Relaxed crystal structures

Mg3NiO4 (Pm-3m), relaxed in r2SCAN:
{"group": "Pm-3m", "cell": {"a": 4.188}, "sites": [["Mg", "3c", 0, 0.5, 0.5], ["Ni", "1a", 0, 0, 0], ["O", "1b", 0.5, 0.5, 0.5], ["O", "3d", 0.5, 0, 0]]}

Mn2In2O7 (Fd-3m), relaxed in r2SCAN:
{"group": "Fd-3m", "origin": 2, "cell": {"a": 9.719}, "sites": [["Mn", "16c", 0, 0, 0], ["In", "16d", 0.5, 0.5, 0.5], ["O", "8b", 0.375, 0.375, 0.375], ["O", "48f", 0.3301, 0.125, 0.125]]}
